Relaxed crystal structures

Lu2NbO5(OH) (Pc), relaxed in r2SCAN:
{"group": "Pc", "cell": {"a": 7.658, "b": 5.326, "c": 11.373, "beta": 104.25}, "sites": [["Lu", "2a", 0, 0.7445, 0.25], ["Lu", "2a", 0.4884, 0.6998, 0.2436], ["Lu", "2a", 0.204, 0.1902, 0.0826], ["Lu", "2a", 0.7988, 0.82, 0.932], ["Nb", "2a", 0.2486, 0.2544, 0.3831], ["Nb", "2a", 0.7364, 0.7342, 0.6392], ["O", "2a", 0.1442, 0.5449, 0.4319], ["O", "2a", 0.8456, 0.4558, 0.5754], ["O", "2a", 0.5143, 0.3893, 0.3921], ["O", "2a", 0.4923, 0.6235, 0.6166], ["O", "2a", 0.2847, 0.9828, 0.2665], ["O", "2a", 0.7131, 0.0278, 0.7424], ["O", "2a", 0.3692, 0.1331, 0.544], ["O", "2a", 0.6142, 0.8731, 0.456], ["O", "2a", 0.0494, 0.0399, 0.3969], ["O", "2a", 0.9397, 0.9535, 0.6051], ["O", "2a", 0.2092, 0.4677, 0.2261], ["O", "2a", 0.8017, 0.54, 0.7878], ["H", "2a", 0.5311, 0.4753, 0.4701], ["H", "2a", 0.5095, 0.9509, 0.4771]]}

Lu2NbO5(OH) (Cc), relaxed in r2SCAN:
{"group": "Cc", "cell": {"a": 15.941, "b": 5.697, "c": 5.395, "beta": 101.41}, "sites": [["Lu", "4a", 0, 0.8254, 0.25], ["Lu", "4a", 0.3106, 0.7772, 0.3723], ["Nb", "4a", 0.1595, 0.3201, 0.3357], ["O", "4a", 0.094, 0.4007, 0.5962], ["O", "4a", 0.0817, 0.1195, 0.1409], ["O", "4a", 0.2408, 0.4372, 0.1177], ["O", "4a", 0.2392, 0.1001, 0.4955], ["O", "4a", 0.9262, 0.0978, 0.3881], ["O", "4a", 0.885, 0.6077, 0.2769], ["H", "4a", 0.8612, 0.7244, 0.3741]]}

Lu2NbO5(OH) (P2), no spin, relaxed in r2SCAN:
{"group": "P2", "cell": {"a": 7.634, "b": 5.324, "c": 11.386, "beta": 104.08}, "sites": [["Lu", "1a", 0, 0.7445, 0], ["Lu", "1b", 0, 0.258, 0.5], ["Lu", "1c", 0.5, 0.7162, 0], ["Lu", "1d", 0.5, 0.3209, 0.5], ["Lu", "2e", 0.1992, 0.2057, 0.8266], ["Lu", "2e", 0.7966, 0.8267, 0.6765], ["Nb", "2e", 0.251, 0.263, 0.129], ["Nb", "2e", 0.7386, 0.7463, 0.3845], ["O", "2e", 0.1353, 0.5481, 0.1785], ["O", "2e", 0.8453, 0.467, 0.3228], ["O", "2e", 0.515, 0.4082, 0.1429], ["O", "2e", 0.493, 0.635, 0.3615], ["O", "2e", 0.2911, 0.9972, 0.0152], ["O", "2e", 0.7168, 0.0374, 0.4922], ["O", "2e", 0.3729, 0.1428, 0.2878], ["O", "2e", 0.6198, 0.893, 0.2028], ["O", "2e", 0.0495, 0.0464, 0.1427], ["O", "2e", 0.9408, 0.9653, 0.3521], ["O", "2e", 0.2132, 0.4795, 0.9747], ["O", "2e", 0.7971, 0.5465, 0.5339], ["H", "2e", 0.5279, 0.4831, 0.2234], ["H", "2e", 0.5156, 0.9732, 0.2252]]}

Lu2NbO5(OH) (Pc), relaxed in r2SCAN:
{"group": "Pc", "cell": {"a": 7.565, "b": 5.379, "c": 11.325, "beta": 104.64}, "sites": [["Lu", "2a", 0, 0.7579, 0.25], ["Lu", "2a", 0.5025, 0.6751, 0.2427], ["Lu", "2a", 0.2183, 0.1555, 0.0856], ["Lu", "2a", 0.7932, 0.8277, 0.9241], ["Nb", "2a", 0.282, 0.254, 0.3797], ["Nb", "2a", 0.7422, 0.7279, 0.6315], ["O", "2a", 0.1366, 0.5482, 0.4422], ["O", "2a", 0.8638, 0.4563, 0.5679], ["O", "2a", 0.5202, 0.355, 0.3803], ["O", "2a", 0.4929, 0.6473, 0.6148], ["O", "2a", 0.2929, 0.9667, 0.2713], ["O", "2a", 0.7226, 0.0248, 0.7372], ["O", "2a", 0.3779, 0.1567, 0.5515], ["O", "2a", 0.6229, 0.8466, 0.4464], ["O", "2a", 0.0627, 0.0475, 0.3993], ["O", "2a", 0.9429, 0.954, 0.6011], ["O", "2a", 0.208, 0.4646, 0.2311], ["O", "2a", 0.8008, 0.5311, 0.7806], ["H", "2a", 0.0441, 0.4914, 0.4834], ["H", "2a", 0.5079, 0.8984, 0.4612]]}
